Relaxed surfaces of Th5Sb8La2CsNa (P2/m)

Miller indices refer to the conventional cell with roughly a = 7.9 Å, b = 4.6 Å, c = 32.6 Å, beta = 92.3°. A slab's termination, or an adsorbate's site, needn't be the most stable one. Unless it was free, the lattice is the bulk crystal's, which may come from another functional.

A (001) slab (2 Cs, 4 La, 2 Na, 16 Sb and 10 Th atoms), relaxed in r2SCAN+rVV10 with the first 26 atoms held:
34
Lattice="4.5785 0 0 0 7.9201 0 0 0 46.9243" pbc="T T F"
Th 2.289 0.437 12.476
Th 0 4.429 12.453
Sb 2.289 3.097 14.27
Sb 0 7.052 14.287
Th 0 1.778 16.08
Th 2.289 5.732 16.081
Sb 2.289 0.456 17.876
Sb 0 4.415 17.88
La 2.289 3.096 19.765
La 0 7.057 19.764
Sb 0 1.777 21.666
Sb 2.289 5.738 21.665
Th 2.289 0.458 23.462
Th 0 4.418 23.462
Sb 2.289 3.099 25.259
Sb 0 7.059 25.258
La 0 1.779 27.161
La 2.289 5.74 27.159
Sb 2.289 0.46 29.048
Sb 0 4.421 29.045
Th 2.289 3.104 30.843
Th 0 7.058 30.844
Sb 0 1.784 32.638
Sb 2.289 5.739 32.654
Th 2.289 0.479 34.449
Th 0 4.407 34.472
Cs 0 7.038 8.193
Na 2.289 3.098 9.356
Sb 0 1.74 10.724
Sb 2.289 5.76 10.715
Sb 2.289 3.077 36.209
Sb 0 7.096 36.201
Na 2.289 5.738 37.568
Cs 0 1.798 38.731

A (102) slab (8 Cs, 16 La, 8 Na, 64 Sb and 40 Th atoms), relaxed in r2SCAN+rVV10 with the first 56 atoms held:
136
Lattice="9.157 0 0 0 36.7065 0 0 0 30.2827" pbc="T T F"
Sb 2.289 6.005 12.506
Sb 6.868 6.005 12.506
La 0 8.307 12.753
La 4.579 8.307 12.753
Sb 2.289 10.595 13.007
Sb 6.868 10.595 13.007
Na 2.289 25.13 13.093
Na 6.868 25.13 13.093
Th 0 12.805 13.306
Th 4.579 12.805 13.306
Sb 2.289 15.026 13.596
Sb 6.868 15.026 13.596
Sb 0 26.804 13.73
Sb 4.579 26.804 13.73
Th 0 17.26 13.894
Th 4.579 17.26 13.894
Th 2.289 28.972 14.017
Th 6.868 28.972 14.017
Sb 2.289 19.463 14.225
Sb 6.868 19.463 14.225
Cs 0 22.282 14.198
Cs 4.579 22.282 14.198
Sb 0 31.187 14.295
Sb 4.579 31.187 14.295
Th 2.289 33.394 14.593
Th 6.868 33.394 14.593
Sb 0 35.604 14.887
Sb 4.579 35.604 14.887
La 2.289 1.184 15.141
La 6.868 1.184 15.141
Sb 0 3.485 15.388
Sb 4.579 3.485 15.388
Th 2.289 5.693 15.685
Th 6.868 5.693 15.685
Sb 0 7.902 15.982
Sb 4.579 7.902 15.982
La 2.289 10.203 16.229
La 6.868 10.203 16.229
Sb 0 12.49 16.483
Sb 4.579 12.49 16.483
Th 2.289 14.699 16.776
Th 6.868 14.699 16.776
Sb 0 16.907 17.075
Sb 4.579 16.907 17.075
Sb 2.289 28.63 17.145
Sb 6.868 28.63 17.145
Cs 0 25.811 17.171
Cs 4.579 25.811 17.171
Th 2.289 19.122 17.353
Th 6.868 19.122 17.353
Th 0 30.834 17.476
Th 4.579 30.834 17.476
Sb 0 21.289 17.64
Sb 4.579 21.289 17.64
Sb 2.289 33.068 17.774
Sb 6.868 33.068 17.774
La 6.868 34.632 8.347
Sb 4.594 36.625 8.385
Sb 9.141 36.625 8.385
Th 2.289 1.998 8.935
Cs 0.003 22.453 8.882
Cs 4.576 22.453 8.882
Th 6.868 2.069 8.98
Sb 0.017 4.221 8.953
Sb 4.561 4.221 8.953
La 2.289 6.486 9.41
La 6.868 6.484 9.412
Sb -0.001 8.796 9.413
Sb 4.579 8.796 9.413
Th 2.289 10.912 9.997
Th 6.868 10.912 9.997
Sb 0 13.124 9.971
Sb 4.578 13.124 9.971
Sb 2.289 25.028 10.029
Sb 6.868 25.018 10.034
Th 2.289 15.269 10.585
Th 6.868 15.268 10.586
Sb 0 17.417 10.566
Sb 4.579 17.417 10.566
Th 4.584 27.066 10.658
Th 9.152 27.066 10.658
Sb 2.289 29.323 10.683
Sb 6.868 29.345 10.667
Na 2.289 19.207 11.25
Na 6.868 19.207 11.25
Th 0.028 31.47 11.29
Th 4.551 31.47 11.29
Sb 2.289 33.663 11.32
Sb 6.868 33.698 11.34
La 0.031 35.971 11.655
La 4.548 35.971 11.655
Sb 2.289 1.595 11.96
Sb 6.868 1.585 11.98
Th 4.58 3.826 12.227
Th 9.156 3.826 12.227
Th 0.012 35.277 18.084
Th 4.566 35.277 18.084
Sb 2.289 0.817 18.281
Sb 6.868 0.795 18.304
La 4.607 3.109 18.623
La 9.129 3.109 18.623
Na 2.289 22.947 18.665
Na 6.868 22.947 18.664
Sb 2.289 5.401 18.941
Sb 6.868 5.43 18.945
Th 4.605 7.621 18.988
Th 9.13 7.621 18.988
Sb 2.289 9.708 19.603
Sb 6.868 9.734 19.586
La 0.005 12.042 19.576
La 4.574 12.042 19.576
Sb 2.289 14.276 20.066
Sb 6.868 14.273 20.065
Th 4.58 16.466 20.061
Th 9.156 16.466 20.061
Na 2.289 28.818 20.136
Na 6.868 28.817 20.138
Sb 2.289 18.595 20.658
Sb 6.868 18.596 20.659
Th 0 20.829 20.748
Th 4.578 20.829 20.748
Sb 0 30.629 20.785
Sb 4.579 30.629 20.785
Th 2.289 32.777 20.782
Th 6.868 32.768 20.79
Th 2.289 0.348 21.282
Th 6.868 0.414 21.333
Sb 4.596 34.902 21.4
Sb 9.14 34.902 21.4
Sb 2.289 22.769 21.651
Sb 6.868 22.769 21.65
Sb 0.011 2.494 21.894
Sb 4.568 2.494 21.894
La 2.289 4.47 21.94
Cs 0 25.344 22.758
Cs 4.578 25.344 22.758

A (11-3) slab (6 Cs, 12 La, 6 Na, 48 Sb and 30 Th atoms), relaxed in r2SCAN+rVV10 with the first 62 atoms held:
102
Lattice="9.1483 0 0 0.758 34.0477 0 0 0 31.1381" pbc="T T F"
Cs 3.083 20.032 12.405
La 0.752 32.258 12.389
La 5.325 32.259 12.388
Th 2.282 9.977 12.559
Th 6.851 9.977 12.556
Sb 0.788 22.811 12.847
Sb 5.286 22.829 12.794
Sb 2.279 0.438 13.024
Sb 6.854 0.437 13.025
Sb 4.563 12.117 13.221
Sb 9.142 12.103 13.229
Th 3.023 24.931 13.488
Th 7.624 24.914 13.51
Th 4.565 2.565 13.694
Th 9.14 2.565 13.694
Th 6.866 14.246 13.9
Th 2.265 14.263 13.877
Sb 0.747 27.075 14.159
Sb 5.325 27.06 14.167
Sb 2.277 4.692 14.363
Sb 6.852 4.692 14.364
Sb 9.101 16.366 14.541
Sb 4.603 16.348 14.593
Th 3.038 29.2 14.832
Th 7.607 29.2 14.828
La 4.564 6.918 14.999
La 9.137 6.92 14.998
Cs 6.806 19.146 14.983
Na 2.278 17.871 15.447
Sb 0.748 31.327 15.5
Sb 5.321 31.33 15.498
Sb 2.277 9.13 15.64
Sb 6.849 9.133 15.638
Na 5.319 22.589 15.691
La 3.033 33.541 16.139
La 7.608 33.54 16.14
Cs 0.791 21.314 16.156
Th 4.56 11.26 16.306
Th 9.139 11.26 16.31
Sb 2.994 24.112 16.545
Sb 7.644 24.093 16.598
Sb 4.562 1.719 16.775
Sb 9.136 1.72 16.775
Sb 2.272 13.4 16.972
Sb 6.851 13.385 16.979
Th 0.731 26.214 17.238
Th 5.333 26.197 17.261
Th 2.274 3.847 17.444
Th 6.848 3.847 17.444
Th 9.121 15.545 17.628
Th 4.575 15.528 17.651
Sb 3.034 28.342 17.917
Sb 7.604 28.357 17.909
Sb 4.561 5.974 18.114
Sb 9.134 5.975 18.114
Sb 2.312 17.63 18.344
Sb 6.81 17.649 18.291
Th 0.746 30.482 18.582
Th 5.315 30.482 18.579
La 2.273 8.201 18.75
La 6.846 8.202 18.749
Cs 4.515 20.428 18.733
Na 0.94 22.515 6.607
Sb 7.652 22.173 8.494
Cs 0.587 19.093 8.574
Sb 2.995 21.913 8.802
Sb 0.75 33.402 9.413
Sb 5.324 33.403 9.412
Th 5.289 23.733 9.813
Th 0.788 23.797 9.953
Th 2.279 1.254 10.059
Th 6.853 1.254 10.06
Sb 3.063 25.983 10.309
Sb 7.591 25.946 10.392
Sb 4.566 3.517 10.587
Sb 9.14 3.516 10.587
Th 0.749 27.97 11.282
Th 5.328 27.981 11.289
La 2.278 5.652 11.371
La 6.853 5.652 11.371
Na 7.605 21.364 11.493
Sb 4.566 7.966 11.726
Sb 9.14 7.969 11.727
Sb 3.035 30.073 11.703
Sb 7.615 30.074 11.7
Sb 3.032 32.527 19.428
Sb 7.605 32.523 19.427
Sb 4.562 10.311 19.528
Sb 9.13 10.312 19.527
Na 9.144 19.08 19.645
La 4.563 0.66 19.656
La 9.133 0.66 19.655
Th 2.27 12.465 19.833
Th 6.847 12.477 19.843
Sb 9.155 14.487 20.748
Sb 4.534 14.449 20.832
Th 6.81 16.633 21.178
Th 2.307 16.698 21.316
Sb 4.599 18.532 22.315
Cs 7.018 21.35 22.455
Sb 9.096 18.265 22.642
Na 6.655 17.99 24.501

A (11-3) slab (10 Cs, 20 La, 10 Na, 80 Sb and 50 Th atoms), relaxed in r2SCAN+rVV10 with the first 62 atoms held:
170
Lattice="9.1483 0 0 0.758 34.0477 0 0 0 38.6394" pbc="T T F"
La 3.033 33.541 16.139
La 7.608 33.54 16.14
Cs 0.791 21.314 16.156
Th 4.56 11.26 16.306
Th 9.139 11.26 16.31
Sb 2.994 24.112 16.545
Sb 7.644 24.093 16.598
Sb 4.562 1.719 16.775
Sb 9.136 1.72 16.775
Sb 2.272 13.4 16.972
Sb 6.851 13.385 16.979
Th 0.731 26.214 17.238
Th 5.333 26.197 17.261
Th 2.274 3.847 17.444
Th 6.848 3.847 17.444
Th 9.121 15.545 17.628
Th 4.575 15.528 17.651
Sb 3.034 28.342 17.917
Sb 7.604 28.357 17.909
Sb 4.561 5.974 18.114
Sb 9.134 5.975 18.114
Sb 2.312 17.63 18.344
Sb 6.81 17.649 18.291
Th 0.746 30.482 18.582
Th 5.315 30.482 18.579
La 2.273 8.201 18.75
La 6.846 8.202 18.749
Cs 4.515 20.428 18.733
Na 9.135 19.153 19.197
Sb 3.029 32.612 19.249
Sb 7.605 32.609 19.251
Sb 4.558 10.415 19.389
Sb 9.133 10.412 19.39
Na 3.028 23.871 19.442
La 4.559 0.775 19.891
La 9.132 0.776 19.89
Cs 7.648 22.596 19.906
Th 2.268 12.542 20.057
Th 6.848 12.542 20.06
Sb 0.703 25.394 20.296
Sb 5.353 25.376 20.348
Sb 2.271 3.002 20.526
Sb 6.844 3.003 20.525
Sb 4.559 14.667 20.73
Sb 9.129 14.682 20.722
Th 3.041 27.479 21.011
Th 7.588 27.496 20.989
Th 4.557 5.13 21.195
Th 9.131 5.13 21.195
Th 2.283 16.811 21.401
Th 6.83 16.828 21.379
Sb 0.743 29.625 21.668
Sb 5.312 29.639 21.66
Sb 2.269 7.256 21.865
Sb 6.843 7.257 21.864
Sb 4.518 18.931 22.042
Sb 9.168 18.913 22.095
Th 3.024 31.765 22.33
Th 7.603 31.765 22.333
La 4.554 9.484 22.499
La 9.13 9.483 22.5
Cs 2.223 21.71 22.484
Na 0.851 23.111 6.468
Cs 0.622 19.374 7.767
Sb 7.664 22.319 8.362
Sb 2.979 22.17 8.471
Sb 0.748 33.542 9.373
Sb 5.322 33.543 9.371
Th 5.291 23.832 9.711
Th 0.788 23.839 9.959
Th 2.277 1.371 10.103
Th 6.851 1.37 10.103
Sb 3.054 26.028 10.327
Sb 7.596 25.99 10.386
Sb 4.564 3.607 10.624
Sb 9.138 3.607 10.624
Na 7.625 21.341 11.302
Th 0.746 27.966 11.335
Th 5.328 27.977 11.335
La 2.277 5.745 11.406
La 6.851 5.745 11.407
Cs 3.128 19.918 11.657
Sb 3.035 30.087 11.704
Sb 7.612 30.091 11.697
Sb 4.564 8.011 11.817
Sb 9.14 8.012 11.816
La 0.749 32.303 12.269
La 5.322 32.303 12.266
Sb 5.309 22.783 12.626
Th 2.279 9.971 12.802
Th 6.852 9.968 12.8
Sb 0.758 22.7 12.817
Sb 2.277 0.496 13.082
Sb 6.851 0.496 13.083
Sb 4.57 12.15 13.074
Sb 9.137 12.151 13.073
Th 3.012 24.922 13.47
Th 7.633 24.909 13.507
Th 4.563 2.651 13.712
Th 9.137 2.65 13.712
Th 2.281 14.132 14.036
Th 6.855 14.14 14.043
Sb 0.75 27.044 14.233
Sb 5.321 27.019 14.23
Sb 2.276 4.749 14.399
Sb 6.85 4.749 14.398
Sb 4.588 16.255 14.391
Sb 9.125 16.261 14.405
Cs 6.846 19.074 14.756
Th 3.036 29.204 14.827
Th 7.608 29.201 14.822
La 4.563 6.954 15.015
La 9.137 6.954 15.015
Na 2.3 17.817 15.361
Sb 0.747 31.342 15.468
Sb 5.321 31.343 15.466
Na 5.317 22.601 15.574
Sb 2.275 9.116 15.729
Sb 6.85 9.119 15.729
Sb 5.313 33.921 22.908
Sb 9.888 33.924 22.908
Sb 2.268 11.683 23.114
Sb 6.842 11.684 23.118
Na 6.843 20.413 23.088
Na 0.715 25.262 23.294
La 2.268 2.065 23.624
La 6.842 2.066 23.624
Th 4.554 13.807 23.837
Th 9.129 13.804 23.833
Cs 5.316 24.009 23.902
Sb 4.555 4.28 24.206
Sb 9.129 4.28 24.206
Sb 3.038 26.829 24.25
Sb 7.576 26.834 24.264
Sb 2.265 15.95 24.38
Sb 6.842 15.976 24.383
Th 0.734 28.964 24.621
Th 5.308 28.954 24.613
Th 2.268 6.405 24.861
Th 6.841 6.405 24.86
Th 4.528 18.053 25.134
Th 9.153 18.04 25.171
Sb 3.027 30.948 25.591
Sb 7.592 30.949 25.591
Sb 4.555 8.402 25.734
Sb 9.128 8.401 25.734
Sb 2.256 20.263 25.832
Th 5.311 33.13 25.845
Th 9.884 33.126 25.843
Sb 6.855 20.166 26.03
La 2.265 10.694 26.103
La 6.842 10.693 26.108
Sb 2.265 1.088 26.847
Sb 6.841 1.089 26.847
Sb 4.551 12.78 26.978
Sb 9.129 12.783 26.976
Cs 9.024 23.012 26.997
La 4.553 3.246 27.097
La 9.128 3.248 27.098
Th 6.835 14.942 27.253
Th 2.27 14.953 27.252
Na 4.542 21.594 27.349
Sb 4.567 16.921 28.244
Sb 9.109 16.883 28.298
Th 2.229 19.072 28.676
Th 6.87 19.076 28.928
Sb 9.182 20.745 30.166
Sb 4.503 20.597 30.282
Cs 2.395 23.552 30.787
Na 2.167 19.856 32.16

A (102) slab (4 Cs, 8 La, 4 Na, 32 Sb and 20 Th atoms), relaxed in r2SCAN+rVV10 with the first 26 atoms held:
68
Lattice="4.5785 0 0 0 36.7065 0 0 0 30.0287" pbc="T T F"
Sb 2.289 6.005 12.506
La 0 8.307 12.753
Sb 2.289 10.595 13.007
Na 2.289 25.13 13.093
Th 0 12.805 13.306
Sb 2.289 15.026 13.596
Sb 0 26.804 13.73
Th 0 17.26 13.894
Th 2.289 28.972 14.017
Sb 2.289 19.463 14.225
Cs 0 22.282 14.198
Sb 0 31.187 14.295
Th 2.289 33.394 14.593
Sb 0 35.604 14.887
La 2.289 1.184 15.141
Sb 0 3.485 15.388
Th 2.289 5.693 15.685
Sb 0 7.902 15.982
La 2.289 10.203 16.229
Sb 0 12.49 16.483
Th 2.289 14.699 16.776
Sb 0 16.907 17.075
Sb 2.289 28.63 17.145
Cs 0 25.811 17.171
Th 2.289 19.122 17.353
Th 0 30.834 17.476
La 2.289 34.328 8.447
Sb 0 36.499 8.354
Sb 0 4.156 8.916
Cs 0 22.466 8.891
Th 2.289 1.957 8.968
La 2.289 6.42 9.396
Sb 0 8.757 9.408
Th 2.289 10.877 9.992
Sb 0 13.096 9.97
Sb 2.289 25.038 10.029
Th 2.289 15.249 10.585
Sb 0 17.398 10.567
Th 0 27.08 10.657
Sb 2.289 29.353 10.675
Na 2.289 19.19 11.245
Th 0 31.508 11.219
Sb 2.289 33.73 11.456
La 0 36.014 11.687
Sb 2.289 1.6 11.992
Th 0 3.817 12.193
Sb 0 21.355 17.749
Sb 2.289 33.067 17.719
Th 0 35.269 18.043
Sb 2.289 0.794 18.325
La 0 3.138 18.71
Na 2.289 22.98 18.82
Sb 2.289 5.448 18.919
Th 0 7.61 19.008
Sb 2.289 9.728 19.563
La 0 12.034 19.579
Sb 2.289 14.265 20.061
Th 0 16.449 20.059
Na 2.289 28.781 20.138
Sb 2.289 18.57 20.654
Th 2.289 32.74 20.745
Th 0 20.795 20.826
Sb 0 30.604 20.768
Sb 0 34.872 21.315
Th 2.289 0.478 21.397
Sb 0 2.438 21.789
Sb 2.289 22.693 21.804
Cs 0 25.232 22.969

A (102) slab (6 Cs, 12 La, 6 Na, 48 Sb and 30 Th atoms), relaxed in r2SCAN+rVV10 with the first 26 atoms held:
102
Lattice="4.5785 0 0 0 36.7065 0 0 0 36.9801" pbc="T T F"
Sb 0 7.902 15.982
La 2.289 10.203 16.229
Sb 0 12.49 16.483
Th 2.289 14.699 16.776
Sb 0 16.907 17.075
Sb 2.289 28.63 17.145
Cs 0 25.811 17.171
Th 2.289 19.122 17.353
Th 0 30.834 17.476
Sb 0 21.289 17.64
Sb 2.289 33.068 17.774
Th 0 35.288 18.064
Na 2.289 22.964 18.277
Sb 2.289 0.792 18.363
La 0 3.08 18.617
Sb 2.289 5.382 18.864
Th 0 7.591 19.161
Sb 2.289 9.801 19.458
La 0 12.102 19.705
Sb 2.289 14.391 19.958
Na 2.289 28.925 20.044
Th 0 16.601 20.257
Sb 2.289 18.821 20.547
Sb 0 30.6 20.681
Th 0 21.055 20.845
Th 2.289 32.767 20.968
Sb 0 36.55 8.379
Cs 0 22.822 8.471
La 2.289 34.38 8.479
Sb 0 4.201 8.934
Th 2.289 2.005 8.995
La 2.289 6.461 9.411
Sb 0 8.788 9.438
Sb 2.289 25.37 9.621
Sb 0 13.107 9.949
Th 2.289 10.913 10.046
Th 2.289 15.23 10.637
Sb 0 17.389 10.55
Th 0 27.293 10.563
Sb 2.289 29.526 10.667
Na 2.289 19.208 11.177
Th 0 31.632 11.27
Sb 2.289 33.833 11.493
La 0 36.087 11.721
Sb 2.289 1.657 12.02
Th 0 3.865 12.213
Sb 2.289 6.055 12.53
Na 2.289 25.149 12.609
La 0 8.327 12.762
Sb 2.289 10.594 13.081
Th 0 12.826 13.27
Sb 0 26.777 13.644
Sb 2.289 15.016 13.681
Th 0 17.246 13.817
Th 2.289 29.017 13.994
Cs 0 22.227 14.063
Sb 2.289 19.402 14.201
Sb 0 31.213 14.335
Th 2.289 33.42 14.61
Sb 0 35.636 14.926
La 2.289 1.218 15.165
Sb 0 3.506 15.399
Th 2.289 5.703 15.683
Sb 2.289 23.27 21.218
Cs 0 26.092 21.325
Sb 0 34.976 21.261
Th 2.289 0.483 21.53
Sb 0 2.692 21.82
La 2.289 4.972 22.078
Sb 0 7.258 22.37
Th 2.289 9.452 22.634
Sb 0 11.687 22.869
La 2.289 13.98 23.17
Sb 0 16.26 23.406
Th 2.289 18.472 23.753
Sb 0 20.687 23.941
Sb 2.289 32.427 24.107
Cs 0 29.612 24.233
Th 2.289 22.861 24.364
Th 0 34.582 24.474
Sb 2.289 0.12 24.644
Sb 0 25.094 24.801
Th 0 2.319 24.981
Sb 2.289 4.558 25.258
La 0 6.901 25.685
Sb 2.289 9.213 25.866
Th 0 11.378 25.911
Na 2.289 26.71 25.888
Sb 2.289 13.484 26.493
La 0 15.787 26.517
Th 0 20.18 26.948
Sb 2.289 18.001 27.018
Na 2.289 32.539 27.123
Sb 2.289 22.278 27.641
Sb 0 34.357 27.749
Th 2.289 36.501 27.673
Th 0 24.493 27.866
Sb 0 1.924 28.253
Th 2.289 4.232 28.331
Sb 0 6.187 28.757
Sb 2.289 26.38 28.867
Cs 0 28.879 30.102

A (102) slab (8 Cs, 16 La, 8 Na, 64 Sb and 40 Th atoms), relaxed in r2SCAN+rVV10 with the first 58 atoms held:
136
Lattice="9.157 0 0 0 36.7065 0 0 0 30.2827" pbc="T T F"
Sb 2.289 10.595 12.463
Sb 6.868 10.595 12.463
Na 2.289 25.13 12.549
Na 6.868 25.13 12.549
Th 0 12.805 12.762
Th 4.579 12.805 12.762
Sb 2.289 15.026 13.052
Sb 6.868 15.026 13.052
Sb 0 26.804 13.186
Sb 4.579 26.804 13.186
Th 0 17.26 13.35
Th 4.579 17.26 13.35
Th 2.289 28.972 13.473
Th 6.868 28.972 13.473
Sb 2.289 19.463 13.681
Sb 6.868 19.463 13.681
Cs 0 22.282 13.655
Cs 4.579 22.282 13.655
Sb 0 31.187 13.751
Sb 4.579 31.187 13.751
Th 2.289 33.394 14.05
Th 6.868 33.394 14.05
Sb 0 35.604 14.344
Sb 4.579 35.604 14.344
La 2.289 1.184 14.598
La 6.868 1.184 14.598
Sb 0 3.485 14.844
Sb 4.579 3.485 14.844
Th 2.289 5.693 15.141
Th 6.868 5.693 15.141
Sb 0 7.902 15.438
Sb 4.579 7.902 15.438
La 2.289 10.203 15.685
La 6.868 10.203 15.685
Sb 0 12.49 15.939
Sb 4.579 12.49 15.939
Th 2.289 14.699 16.233
Th 6.868 14.699 16.233
Sb 0 16.907 16.531
Sb 4.579 16.907 16.531
Cs 0 25.811 16.628
Cs 4.579 25.811 16.628
Sb 2.289 28.63 16.601
Sb 6.868 28.63 16.601
Th 2.289 19.122 16.809
Th 6.868 19.122 16.809
Th 0 30.834 16.932
Th 4.579 30.834 16.932
Sb 0 21.289 17.097
Sb 4.579 21.289 17.097
Sb 2.289 33.068 17.23
Sb 6.868 33.068 17.23
Th 0 35.288 17.521
Th 4.579 35.288 17.521
Na 2.289 22.964 17.734
Na 6.868 22.964 17.734
Sb 2.289 0.792 17.82
Sb 6.868 0.792 17.82
Cs 4.58 22.493 8.335
Cs 9.156 22.493 8.335
Sb 0.008 4.295 8.441
Sb 4.571 4.295 8.441
Th 6.868 2.468 8.49
La 2.289 6.529 8.871
La 6.868 6.592 8.899
Sb 0.008 8.845 8.882
Sb 4.57 8.845 8.882
Sb 0.002 13.16 9.43
Sb 4.577 13.16 9.43
Th 2.289 10.957 9.455
Th 6.868 10.964 9.457
Sb 2.289 25.061 9.477
Sb 6.868 25.063 9.478
Th 2.289 15.297 10.043
Th 6.868 15.298 10.044
Sb 0 17.444 10.028
Sb 4.578 17.444 10.028
Th 0.001 27.1 10.115
Th 4.577 27.1 10.115
Sb 2.289 29.374 10.157
Sb 6.868 29.369 10.151
Na 2.289 19.232 10.706
Na 6.868 19.232 10.706
Sb 2.289 33.715 10.743
Sb 6.868 33.742 10.731
Th 4.587 31.528 10.753
Th 9.149 31.528 10.753
Sb 2.289 1.57 11.302
La 0.037 35.959 11.254
La 4.542 35.959 11.254
Sb 6.868 1.541 11.378
Th 0.035 3.781 11.648
Th 4.544 3.781 11.648
Sb 2.289 6.021 11.974
Sb 6.868 6.002 11.988
La 4.58 8.307 12.219
La 9.155 8.307 12.219
La 0.002 3.08 18.064
La 4.577 3.08 18.064
Sb 2.289 5.385 18.295
Sb 6.868 5.366 18.309
Th 4.613 7.606 18.635
Th 9.122 7.606 18.635
Sb 2.289 9.846 18.905
Sb 6.868 9.817 18.981
La 4.615 12.135 19.028
La 9.12 12.135 19.028
Sb 6.868 14.379 19.54
Th 0.008 16.565 19.53
Th 4.57 16.565 19.53
Sb 2.289 14.352 19.552
Na 2.289 28.861 19.577
Na 6.868 28.861 19.577
Sb 2.289 18.725 20.132
Sb 6.868 18.719 20.125
Th 4.58 20.994 20.167
Th 9.156 20.994 20.167
Th 2.289 32.796 20.239
Th 6.868 32.797 20.24
Sb 0 30.649 20.255
Sb 4.579 30.649 20.255
Th 2.289 0.423 20.825
Th 6.868 0.43 20.828
Sb 2.289 23.031 20.805
Sb 6.868 23.032 20.805
Sb 4.58 34.934 20.852
Sb 9.155 34.934 20.852
Sb 4.587 2.542 21.4
Sb 9.149 2.542 21.4
La 2.289 4.795 21.383
La 6.868 4.858 21.412
Sb 4.586 7.092 21.841
Sb 9.149 7.092 21.841
Th 2.289 8.919 21.793
Cs 0.001 25.601 21.947
Cs 4.577 25.601 21.947
